Relaxed structures: amorphous SiO2/HfO2 with an oxide layer of 50% Ti and 50% Y

Each slab has the added oxide between SiO2 below and HfO2 above. Learned potentials melted, quenched and relaxed it. DFT then relaxed only its middle, for up to 12 steps.

A slab (Hf24O110Si24Ti4Y4), relaxed in r2SCAN:
166
Lattice="10.5 0 0 0 10.5 0 0 0 29" pbc="T T F"
O 4.976 3.59 5.255
O 7.311 4.863 5.306
O 5.118 6.359 5.315
O 6.064 8.851 5.367
O 5.819 0.955 5.456
O 8.28 0.032 5.587
O 0.345 1.408 5.633
O 8.697 2.614 5.561
O 3.318 1.573 5.733
Si 5.746 4.946 5.771
Si 4.845 2.131 6.007
Si 5.002 7.804 6.045
O 3.46 8.271 5.97
Si 6.719 10.214 5.992
Si 9.296 1.217 6.137
Si 8.514 4.124 6.118
O 9.864 5.05 6.064
Si 1.825 1.175 6.311
O 1.703 10.051 6.316
O 1.164 7.209 6.522
Si 2.095 8.552 6.797
Si 0.31 5.913 7.096
O 5.679 4.941 7.404
O 5.481 2.404 7.517
O 1.847 2.175 7.599
O 7.958 3.794 7.615
O 5.318 7.782 7.644
O 6.62 9.999 7.629
O 9.252 0.925 7.766
O 1.253 4.799 7.828
Si 6.4 3.652 8.088
O 9.771 6.56 8.121
O 2.117 8.838 8.395
Si 1.799 3.466 8.577
Si 5.643 9.071 8.578
O 8.858 8.914 8.795
O 4.357 10.012 8.896
Si 8.805 0.14 9.1
O 3.243 3.644 9.338
Si 9.545 7.593 9.281
O 6.659 3.398 9.641
Si 2.914 9.711 9.55
O 7.475 0.8 9.786
O 0.786 2.842 9.768
O 2.111 0.554 9.902
O 10.093 0.404 9.986
O 6.091 8.572 10.054
Si 0.811 1.349 10.475
O 4.953 1.749 10.464
Si 6.565 1.995 10.47
Si 3.942 3.032 10.721
O 9.753 7.174 10.732
O 3.219 8.914 10.903
O 4.825 4.125 11.495
O 4.522 6.616 11.507
Ti 4.839 8.32 11.584
O 2.75 2.487 11.658
O 6.99 5.866 11.949
O 7.066 2.277 11.964
O 0.527 1.178 12.117
Si 5.475 5.446 12.196
Y 8.155 7.724 12.165
O 9.017 9.774 12.155
O 6.309 8.704 12.743
Si 9.811 0.357 12.978
Ti 2.386 1.881 13.349
Si 7.375 1.911 13.505
O 1.464 7.878 13.518
O 4.042 8.607 13.479
O 2.349 0.036 13.574
O 8.934 1.585 13.574
O 5.105 5.444 13.772
O 6.309 0.784 14.042
O 9.324 7.603 13.992
Si 2.549 9.002 13.975
O 1.261 3.065 14.099
O 0.381 5.484 14.117
O 3.832 2.374 14.264
Si 0.318 7.06 14.327
O 10.271 10.171 14.447
O 7.048 3.042 14.635
Hf 5.765 9.2 14.626
Si 1.225 4.393 15
O 7.672 9.229 15.286
O 2.61 5.145 15.397
Hf 5.327 2.072 15.491
Ti 9.373 9.006 15.479
Hf 4.494 5.672 15.606
O 2.637 8.894 15.61
O 4.74 0.075 15.813
O 5.512 7.548 15.84
O 0.253 7.561 15.888
O 0.429 4.012 16.344
O 5.369 4.032 16.272
O 1.609 0.896 16.428
Ti 3.007 10.284 16.701
Y 7.486 3.901 16.796
O 6.674 1.813 17.166
O 9.58 9.411 17.531
O 4.031 1.627 17.649
O 7.282 6.005 17.615
O 4.369 6.139 17.69
Hf 0.33 0.602 17.945
O 9.51 2.267 17.863
O 4.388 9.275 17.902
Hf 5.914 7.489 18.008
O 6.933 9.276 17.952
Y 0.503 7.551 18.056
Hf 5.716 0.397 18.244
O 9.952 5.592 18.199
O 1.708 9.61 18.181
Hf 0.475 3.801 18.302
O 2.364 4.21 18.739
O 1.438 1.914 19.034
O 7.488 3.897 19.099
O 2.107 7.034 19.336
Hf 3.368 2.372 19.407
Hf 8.392 5.773 19.438
Hf 3.57 5.682 19.452
Hf 8.368 9.244 19.457
Hf 8.414 2.212 19.603
Y 3.162 8.952 19.59
O 7.205 0.588 19.679
O 7.287 7.477 19.662
O 9.796 0.391 19.872
O 4.729 7.385 19.943
O 9.762 7.664 19.891
O 4.447 0.59 19.956
O 4.562 3.92 20.017
O 9.863 3.834 20.058
O 3.401 2.225 21.646
O 8.652 2.22 21.645
O 3.404 5.717 21.641
O 8.651 5.722 21.641
O 3.401 9.234 21.638
O 8.65 9.233 21.637
O 0.677 2.223 21.844
O 5.927 2.219 21.835
O 0.674 5.72 21.838
O 5.925 5.715 21.842
O 0.674 9.224 21.834
O 5.923 9.219 21.838
Hf 4.808 0.47 22.127
Hf 10.058 0.473 22.129
Hf 4.808 3.966 22.132
Hf 10.06 3.969 22.133
Hf 4.814 7.468 22.128
Hf 10.061 7.473 22.125
Hf 2.145 2.221 23.232
Hf 7.392 2.217 23.227
Hf 2.146 5.72 23.224
Hf 7.396 5.716 23.226
Hf 2.145 9.224 23.222
Hf 7.396 9.221 23.224
O 3.434 0.473 23.6
O 8.683 0.469 23.602
O 3.436 3.971 23.604
O 8.684 3.971 23.601
O 0.999 7.472 23.647
O 3.438 7.473 23.594
O 8.688 7.474 23.594
O 0.992 0.47 23.656
O 6.241 0.47 23.653
O 0.996 3.974 23.659
O 6.244 3.965 23.657
O 6.249 7.467 23.653

A slab (Hf24O110Si24Ti4Y4), relaxed in r2SCAN:
166
Lattice="10.5 0 0 0 10.5 0 0 0 30" pbc="T T F"
O 4.485 0.013 5.258
O 4.401 7.62 5.321
O 4.502 2.638 5.805
O 2.312 8.982 5.898
Si 3.951 9.093 5.857
O 3.802 5.15 6
Si 5.057 1.201 6.255
O 6.688 1.162 6.42
O 2.048 3.235 6.633
Si 3.596 3.694 6.649
Si 4.222 6.594 6.602
O 0.42 6.954 7.035
Si 1.615 8.083 7.107
O 8.996 0.065 7.307
O 10.227 4.294 7.258
O 5.656 6.439 7.344
O 4.698 9.013 7.321
O 8.428 6.353 7.534
O 2.917 7.122 7.516
Si 7.608 0.792 7.736
Si 0.862 3.185 7.733
O 4.47 0.941 7.772
Si 9.959 5.845 7.774
O 0.477 1.61 7.916
O 0.916 9.347 7.908
Si 10.395 0.1 8.169
O 4.059 3.789 8.196
Si 6.963 6.134 8.236
O 6.933 4.547 8.527
Si 5.059 10.08 8.469
O 8.03 2.126 8.608
O 6.671 10.283 8.635
O 1.39 3.783 9.159
O 10.398 5.952 9.326
Si 7.157 3.226 9.42
O 6.921 7.148 9.457
O 5.76 2.499 9.746
Si 4.272 3.14 9.662
O 10.037 0.078 9.763
O 4.578 9.582 9.926
O 3.222 2.033 10.235
Si 0.834 4.93 10.188
O 4.13 7.058 10.429
O 4.337 4.415 10.636
O 7.837 3.733 10.809
O 8.405 8.895 10.836
Si 7.458 7.617 10.881
O 2.032 5.657 10.952
Si 4.622 8.45 11.12
Si 9.267 10.24 11.137
Si 3.63 5.735 11.203
O 10.259 4.433 11.287
O 8.265 6.357 11.54
O 8.386 0.986 11.732
Si 8.729 4.813 11.652
O 6.148 8.083 11.702
Si 2.887 1.751 11.808
O 1.922 0.547 12.254
O 2.174 3.103 12.395
O 3.739 8.841 12.37
O 10.152 9.767 12.412
O 4.332 1.52 12.486
O 4.128 5.804 12.731
O 8.549 4.322 13.174
Hf 8.371 2.269 13.27
O 10.439 2.014 13.435
O 6.061 10.254 13.486
Si 5.376 1.187 13.642
Ti 0.763 0.114 13.668
Si 1.193 3.105 13.699
O 6.367 2.469 13.781
O 0.722 4.588 14.056
Si 4.434 5.702 14.301
Y 8.004 9.123 14.309
Y 4.098 9.194 14.389
O 8.373 0.828 14.751
O 5.832 5.027 14.834
O 1.9 2.233 14.882
O 4.5 7.177 14.936
O 10.135 9.558 14.859
O 2.088 9.991 14.917
O 3.296 4.774 14.959
O 4.633 1.18 15.132
O 8.022 7.135 15.122
Y 9.284 5.294 15.259
O 8.36 3.198 15.449
O 0.695 6.809 15.538
Hf 5.762 3.242 15.806
Ti 1.714 5.314 15.797
O 6.093 9.164 15.896
Si 8.385 1.717 16.126
O 0.414 4.225 16.418
Hf 0.777 8.749 16.356
Y 6.247 6.962 16.542
Hf 2.633 1.579 16.594
O 6.812 1.591 16.609
Ti 5.699 0.08 16.952
O 4.156 2.994 17.02
O 2.458 8.114 17.195
O 9.384 1.336 17.283
O 6.528 4.111 17.429
O 3.938 0.237 17.477
O 1.355 0.04 17.63
O 2.296 5.261 17.628
O 9.854 8.367 17.611
O 4.686 6.143 17.735
O 9.115 5.259 17.758
O 1.483 2.476 17.941
O 6.548 10.212 18.405
Hf 0.583 4.403 18.47
O 7.183 7.239 18.55
Hf 4.729 4.365 18.602
Ti 0.211 1.141 18.71
Hf 2.666 7.005 18.81
Hf 9.132 7.088 18.923
O 4.272 8.409 19.069
Hf 7.941 4.101 19.171
Hf 3.007 9.954 19.233
O 0.699 6.324 19.367
O 9.908 2.901 19.495
O 6.285 4.911 19.838
O 9.454 0.081 19.863
O 7.157 2.297 19.922
Hf 7.48 0.213 20.047
O 3.864 5.731 19.958
O 1.791 8.628 20.058
O 1.68 3.997 20.176
Hf 5.632 7.186 20.154
O 1.336 0.963 20.261
O 4.401 3.128 20.315
O 8.973 5.406 20.265
O 4.003 0.367 20.632
O 6.952 8.844 20.709
O 9.54 7.966 20.803
Hf 0.529 2.805 21.369
Hf 3.235 4.498 21.506
O 4.324 7.783 21.561
Hf 0.107 9.701 21.633
Hf 5.895 2.766 21.674
Hf 0.156 6.318 21.659
O 6.65 6.501 21.799
O 6.741 0.685 21.866
O 2.196 6.055 22.011
Hf 3.099 0.964 22.246
O 10.289 4.389 22.293
Hf 7.962 8.007 22.328
O 10.248 1.221 22.389
O 2.347 2.892 22.419
O 4.981 4.516 22.52
O 1.814 10.019 22.55
O 7.769 3.096 22.584
O 0.728 7.93 22.798
Hf 2.819 8.088 22.802
O 8.904 9.687 22.945
O 9.025 6.429 23.034
O 4.816 1.707 23.07
Hf 8.537 1.345 23.504
Hf 5.623 6.229 23.544
O 3.936 9.82 23.502
Hf 5.855 10.272 23.483
Hf 8.662 4.472 23.719
O 6.421 8.3 23.654
O 3.869 6.961 24.046
O 7.008 5.23 24.518
O 9.26 2.816 24.623
O 7.095 0.653 24.674

A slab (Hf24O110Si24Ti4Y4), relaxed in r2SCAN:
166
Lattice="10.5 0 0 0 10.5 0 0 0 29" pbc="T T F"
O 0.985 2.749 5.234
O 1.237 5.369 5.36
O 4.037 5.784 5.432
O 2.121 0.061 5.608
O 10.129 0.573 5.609
O 2.299 7.861 5.586
O 9.185 4.072 5.816
Si 1.067 1.28 5.943
Si 0.334 4.105 5.931
O 6.572 4.59 5.92
Si 2.515 6.272 5.909
O 8.583 8.67 5.913
O 7.373 2.01 5.996
O 6.233 7.219 5.98
Si 5.492 5.781 6.246
Si 7.741 3.559 6.447
Si 1.964 9.177 6.483
Si 9.562 9.841 6.521
O 6.373 9.893 6.453
Si 7.108 8.425 6.612
Si 7.122 0.737 7.011
O 0.416 9.106 7.033
O 8.574 0.166 7.538
O 1.441 1.63 7.512
O 0.587 4.054 7.532
O 2.531 6.176 7.526
O 5.068 5.57 7.806
O 2.905 9.26 7.809
O 7.752 3.458 8.103
O 3.155 3.699 8.076
Si 1.657 3.068 8.248
O 7.347 8.009 8.172
O 6.284 1.317 8.267
Si 3.575 5.255 8.36
Si 6.932 2.503 9.17
Si 2.673 9.176 9.415
O 9.654 8.469 9.507
Si 8.037 8.318 9.589
O 1.299 3.114 9.822
O 1.836 7.643 9.816
O 3.543 5.649 9.91
O 5.858 3.391 9.978
O 1.318 9.928 9.96
O 7.76 1.644 10.251
O 3.942 9.287 10.339
O 7.377 9.566 10.342
O 7.703 7 10.421
Si 0.455 8.609 10.446
Si 2.515 6.441 10.843
Si 7.487 0.401 11.269
Si 0.992 3.762 11.288
O 1.282 5.453 11.255
Si 5.968 3.856 11.545
O 5.941 5.482 11.54
O 9.905 3.627 11.62
Si 7.206 6.425 11.804
O 0.328 8.16 11.935
O 7.468 3.459 12.134
O 3.087 7.152 12.141
O 8.82 0.431 12.193
O 6.185 0.366 12.257
O 1.924 3.197 12.426
Y 4.581 9.065 12.378
O 5.003 3.142 12.571
O 8.461 5.767 12.55
Si 8.915 4.193 12.812
O 6.678 7.618 12.834
Y 1.086 6.732 13.475
O 10.399 4.813 13.801
Ti 9.424 0.341 13.903
Y 6.439 2.24 13.885
O 3.031 9.34 13.88
O 0.295 1.329 14.263
O 8.385 3.681 14.322
O 9.523 9.05 14.299
Y 1.59 3.105 14.498
Si 6.601 7.175 14.451
O 5.49 6.03 14.557
O 2.338 5.566 14.896
O 7.986 0.792 15.024
O 6.231 8.608 15.1
O 5.317 0.769 15.376
O 2.857 1.343 15.36
O 7.74 6.392 15.351
Ti 2.549 9.97 15.446
O 10.378 6.939 15.486
O 5.465 3.365 15.616
Hf 9.451 5.009 15.638
Si 10.017 8.507 15.748
O 0.896 9.334 16.035
Hf 6.753 10.206 16.134
Hf 6.154 5.12 16.264
O 0.316 3.754 16.432
Si 2.868 5.394 16.391
Hf 4.259 2.08 16.616
O 2.94 3.728 16.562
O 3.624 9.075 16.658
O 7.98 4.186 16.842
O 4.328 6.046 16.813
O 8.75 8.887 16.772
O 2.04 6.141 17.587
O 6.209 1.304 17.761
O 2.62 1.366 17.92
O 6.424 6.702 17.911
Hf 4.554 7.923 17.936
O 6.218 9.166 17.937
O 9.222 6.616 18.056
O 9.516 1.857 18.159
Hf 1.137 2.914 18.154
O 5.803 4.018 18.281
Ti 7.976 7.965 18.33
Hf 7.677 2.865 18.35
O 2.619 3.81 19.174
O 0.183 4.428 19.16
O 0.81 9.752 19.224
O 4.122 9.371 19.375
O 8.215 9.468 19.394
Hf 2.532 0.21 19.543
Hf 5.93 0.21 19.531
Hf 9.719 0.356 19.525
Hf 2.251 5.64 19.499
Hf 6.216 5.478 19.557
Ti 9.566 5.722 19.637
O 7.97 4.374 19.667
O 4.243 6.551 19.704
O 4.382 1.369 20.029
O 7.604 1.514 20.003
O 0.879 1.686 20.005
O 0.634 6.775 20.095
O 7.739 6.906 20.054
O 2.508 0.385 21.662
O 6.017 0.389 21.659
O 9.518 0.388 21.655
O 2.506 5.637 21.663
O 6.015 5.642 21.659
O 9.512 5.641 21.666
O 6.02 8.165 21.85
O 2.51 2.909 21.861
O 6.013 2.913 21.852
O 9.511 2.916 21.853
O 2.521 8.162 21.858
O 9.523 8.163 21.858
Hf 0.759 1.795 22.145
Hf 4.263 1.798 22.147
Hf 7.765 1.797 22.14
Hf 4.269 7.049 22.145
Hf 7.769 7.048 22.146
Hf 0.769 7.046 22.152
Hf 2.511 4.381 23.247
Hf 6.014 4.383 23.241
Hf 9.512 4.381 23.247
Hf 2.521 9.631 23.247
Hf 6.022 9.631 23.242
Hf 9.522 9.634 23.242
O 0.764 0.42 23.616
O 4.266 0.422 23.615
O 7.774 0.422 23.61
O 0.763 5.67 23.623
O 4.262 5.672 23.613
O 7.76 5.674 23.619
O 0.757 3.229 23.673
O 4.265 3.233 23.672
O 7.761 3.232 23.669
O 0.774 8.478 23.679
O 4.276 8.481 23.673
O 7.769 8.481 23.671

A slab (Hf24O110Si24Ti4Y4), relaxed in r2SCAN:
166
Lattice="10.5 0 0 0 10.5 0 0 0 29" pbc="T T F"
O 5.09 1.649 5.215
O 2.459 2.173 5.23
O 3.092 10.142 5.197
O 7.808 2.2 5.48
O 2.63 7.328 5.504
Si 3.602 1.123 5.7
O 6.095 4.151 5.741
O 10.441 2.784 5.795
Si 6.279 2.517 5.931
O 2.141 4.635 5.888
O 9.418 0.23 5.958
O 0.182 6.115 5.95
Si 3.26 8.761 6.048
Si 1.507 3.139 6.127
Si 9.194 1.832 6.256
Si 1.749 6.162 6.28
O 4.846 8.746 6.271
O 8.343 5.433 6.387
O 9.32 8.074 6.514
Si 6.777 5.261 6.732
O 6.265 6.781 6.687
O 7.219 9.412 6.81
Si 9.443 6.507 6.886
Si 8.832 9.543 6.911
Si 6.088 8.315 7.177
O 3.617 1.126 7.331
O 6.202 2.205 7.53
O 2.619 8.9 7.525
O 1.699 2.822 7.722
O 8.988 1.961 7.881
O 1.749 6.509 7.888
O 6.53 4.688 8.232
Si 3.077 2.262 8.358
O 9.324 9.931 8.409
O 4.138 3.494 8.458
O 9.465 6.393 8.518
Si 5.746 3.326 8.608
Si 2.61 7.685 8.6
O 5.972 8.357 8.81
O 3.969 6.852 8.914
Si 9.319 0.913 9.091
O 3.269 1.559 9.812
Si 5.18 7.405 9.866
O 0.162 1.295 9.969
O 2.072 8.322 9.974
O 5.777 2.688 10.117
Si 9.649 6.449 10.08
O 8.38 0.994 10.445
O 6.357 6.435 10.4
O 9.915 4.994 10.643
Si 4.483 1.958 10.84
O 9.519 7.679 10.983
O 4.367 7.976 11.156
Si 9.739 1.299 11.377
Si 2.774 8.329 11.483
O 5.003 0.73 11.743
O 3.706 3.004 11.84
O 7.642 4.625 11.823
Si 6.53 5.833 11.911
Si 9.23 4.359 12.018
O 9.665 2.796 12.055
O 5.017 5.285 12.2
O 2.941 9.781 12.22
O 1.755 7.528 12.395
O 10.2 0.232 12.458
Si 4.458 3.971 12.91
Y 10.352 8.591 12.924
O 6.949 6.896 12.99
Si 4.23 10.45 12.967
O 9.846 5.157 13.274
O 5.721 3.199 13.549
O 5.195 9.531 13.887
O 3.252 4.244 13.981
O 3.654 1.006 14.076
Y 2.021 2.422 14.254
O 8.798 8.35 14.626
Y 6.57 7.995 14.753
O 0.9 8.841 14.827
Ti 6.481 3.719 15.132
O 8.265 3.873 15.106
Ti 9.827 4.782 15.104
O 0.476 3.509 15.216
O 5.322 5.179 15.479
O 10.452 6.503 15.791
Y 4.994 0.451 15.936
Ti 3.64 4.702 15.912
Ti 1.909 8.054 15.949
Si 9.208 7.546 15.973
O 6.146 2.337 16.103
O 2.731 6.271 16.149
O 2.956 2.883 16.158
O 7.9 6.538 16.178
O 3.064 9.412 16.27
O 6.673 9.596 16.298
O 9.28 8.36 17.395
O 3.893 4.574 17.826
O 1.344 7.985 17.831
O 3.888 0.877 17.892
O 8.994 0.965 17.896
O 9.069 4.316 17.872
O 1.362 0.92 18.048
O 6.552 4.361 18.004
O 6.509 0.957 18.13
O 1.4 4.431 18.104
Hf 7.686 9.744 18.103
Hf 2.541 2.636 18.22
Hf 7.729 6 18.204
O 6.743 7.819 18.239
O 3.827 7.878 18.175
Hf 7.833 2.629 18.322
Hf 2.701 9.715 18.347
Hf 2.644 6.194 18.423
O 9.306 6.301 19.439
Hf 10.424 8.02 19.425
Hf 10.377 0.912 19.458
Hf 5.193 4.404 19.543
Hf 10.424 4.412 19.457
Hf 5.166 0.933 19.584
O 3.997 2.704 19.648
Hf 5.25 7.899 19.586
O 9.253 9.62 19.632
O 9.255 2.665 19.768
O 4.053 9.714 19.836
O 1.26 2.665 19.933
O 4.037 6.077 19.875
O 1.278 6.272 19.943
O 1.3 9.615 19.927
O 6.551 9.689 19.948
O 6.559 2.694 19.993
O 6.564 6.049 19.987
O 0.147 0.923 21.631
O 5.397 0.918 21.643
O 0.142 4.419 21.632
O 5.392 4.413 21.645
O 0.145 7.921 21.633
O 5.394 7.909 21.645
O 2.676 0.918 21.827
O 7.925 0.916 21.837
O 2.672 4.422 21.829
O 7.919 4.413 21.845
O 2.674 7.921 21.829
O 7.922 7.915 21.84
Hf 1.559 2.669 22.111
Hf 6.808 2.663 22.132
Hf 1.558 6.17 22.113
Hf 6.808 6.164 22.131
Hf 1.559 9.67 22.113
Hf 6.811 9.665 22.127
Hf 4.143 0.916 23.224
Hf 9.4 0.917 23.222
Hf 4.141 4.417 23.226
Hf 9.4 4.414 23.224
Hf 4.141 7.917 23.226
Hf 9.398 7.916 23.223
O 0.195 2.67 23.589
O 2.996 2.669 23.64
O 5.438 2.664 23.604
O 0.194 6.168 23.59
O 2.995 6.171 23.645
O 5.439 6.162 23.604
O 0.193 9.672 23.588
O 2.995 9.668 23.648
O 5.437 9.666 23.595
O 8.253 2.663 23.657
O 8.254 6.168 23.653
O 8.252 9.668 23.654

A slab (Hf24O110Si24Ti4Y4), relaxed in r2SCAN:
166
Lattice="10.5 0 0 0 10.5 0 0 0 29" pbc="T T F"
O 4.387 8.602 5.289
O 2.157 7.042 5.429
O 7.006 9.18 5.454
O 1.742 9.541 5.507
O 4.971 0.527 5.699
O 9.665 8.575 5.716
Si 2.89 8.423 5.864
Si 5.517 9.542 6.005
O 5.868 2.868 6.143
O 10.315 5.756 6.108
O 10.125 0.453 6.236
O 2.182 4.626 6.168
O 7.888 6.806 6.212
O 8.047 4.34 6.313
Si 8.16 8.385 6.287
Si 0.329 9.527 6.326
Si 1.388 6 6.406
O 3.144 2.26 6.451
Si 4.702 1.822 6.61
O 0.4 2.81 6.627
Si 8.85 5.644 6.777
Si 1.938 3.24 6.931
Si 7.188 3.207 7.035
Si 9.874 1.693 7.208
O 8.286 2.009 7.191
O 3.113 8.473 7.481
O 5.635 9.435 7.619
O 1.496 6.551 7.937
O 8.072 8.752 7.882
O 0.643 9.047 7.864
O 4.987 1.571 8.203
O 8.966 5.626 8.4
Si 1.843 8.073 8.405
O 1.97 3.516 8.516
O 6.578 3.609 8.505
O 10.328 1.296 8.693
Si 6.776 9.222 8.745
O 7.149 0.172 9.251
Si 5.457 2.728 9.275
O 4.314 3.8 9.627
O 9.486 3.57 9.834
Si 9.492 5.183 9.826
Si 2.796 3.283 9.942
O 6.286 8.244 9.936
O 2.138 8.406 9.928
O 0.466 5.858 10.111
Si 9.911 2.014 10.157
O 3.002 1.807 10.535
Si 7.122 0.795 10.712
O 6.011 1.995 10.653
O 8.623 1.297 10.895
O 8.593 5.832 11.032
O 2.249 4.287 11.133
O 0.434 2.082 11.38
Si 1.377 5.593 11.42
Si 2.653 8.361 11.431
Si 5.863 8.626 11.457
O 4.214 8.918 11.531
O 6.557 10.11 11.711
O 2.379 6.821 11.903
O 9.816 8.006 12.25
Si 9.337 6.465 12.335
Y 3.533 0.891 12.351
O 1.952 9.453 12.405
O 0.175 5.41 12.55
O 6.135 7.429 12.484
Y 10.224 2.698 13.33
O 4.639 2.898 13.257
O 8.05 2.615 13.358
O 8.442 6.29 13.68
Hf 0.228 9.175 13.671
O 2.364 1.909 13.907
O 5.356 0.485 13.997
O 9.82 0.614 14.024
Hf 6.391 2.423 14.243
Ti 6.671 7.093 14.283
O 0.804 7.408 14.415
Si 3.535 2.876 14.496
O 6.835 8.834 14.474
O 2.841 4.232 15.036
O 6.605 4.276 14.99
O 0.114 4.178 15.078
O 1.734 9.695 15.077
Si 6.001 10.037 15.149
Y 2.765 7.701 15.228
O 5.177 6.628 15.333
O 9.379 9.109 15.318
Si 9.06 0.198 15.445
O 7.386 0.59 15.535
Y 9.776 6.261 15.535
O 4.559 2.365 15.708
O 7.638 6.801 16.062
O 4.884 9.406 16.134
Ti 1.462 4.303 16.314
Ti 6.352 5.239 16.442
O 1.513 6.111 16.528
O 9.964 0.965 16.616
Hf 1.41 10.341 16.94
O 2.661 8.589 17.292
O 2.817 1.062 17.367
O 5.619 3.936 17.526
O 10.411 3.796 17.637
O 7.85 4.933 17.604
Hf 4.316 2.296 17.735
O 2.729 3.727 17.722
O 6.743 8.895 17.825
O 0.022 8.971 17.758
O 9.869 6.569 17.928
Hf 4.73 8.101 17.956
Hf 7.898 7.208 18.196
O 5.95 6.433 18.291
Hf 1.315 7.364 18.349
O 5.67 1.116 18.589
O 3.353 6.538 18.619
Hf 9.989 2.098 18.702
O 0.711 0.593 18.978
O 8.616 0.592 19.179
Hf 6.648 4.511 19.274
Hf 9.845 4.966 19.347
Hf 2.85 4.753 19.413
Hf 6.725 10.178 19.371
Ti 10.054 9.685 19.453
O 8.393 3.318 19.699
O 1.135 5.836 19.661
O 4.94 8.879 19.689
O 0.897 3.273 19.845
O 4.643 3.627 19.766
O 8.079 5.955 19.828
O 8.377 8.618 19.761
O 1.047 8.547 19.916
O 2.964 4.589 21.476
O 6.466 4.586 21.475
O 9.963 4.589 21.475
O 2.971 9.835 21.471
O 6.465 9.838 21.474
O 9.972 9.84 21.471
O 2.967 2.061 21.662
O 6.462 2.061 21.666
O 9.964 2.063 21.669
O 2.965 7.31 21.672
O 6.469 7.308 21.663
O 9.961 7.312 21.669
Hf 1.216 3.179 21.955
Hf 4.714 3.18 21.957
Hf 8.213 3.178 21.957
Hf 1.214 8.426 21.954
Hf 4.718 8.426 21.956
Hf 8.214 8.428 21.954
Hf 2.967 0.591 23.053
Hf 6.464 0.593 23.057
Hf 9.966 0.591 23.055
Hf 2.962 5.84 23.062
Hf 6.465 5.842 23.059
Hf 9.96 5.841 23.06
O 1.212 4.545 23.43
O 4.712 4.548 23.432
O 8.213 4.548 23.43
O 1.219 9.795 23.426
O 4.718 9.798 23.428
O 8.219 9.801 23.422
O 1.219 1.736 23.478
O 4.713 1.741 23.485
O 8.213 1.741 23.484
O 1.208 6.987 23.484
O 4.718 6.989 23.483
O 8.211 6.993 23.489
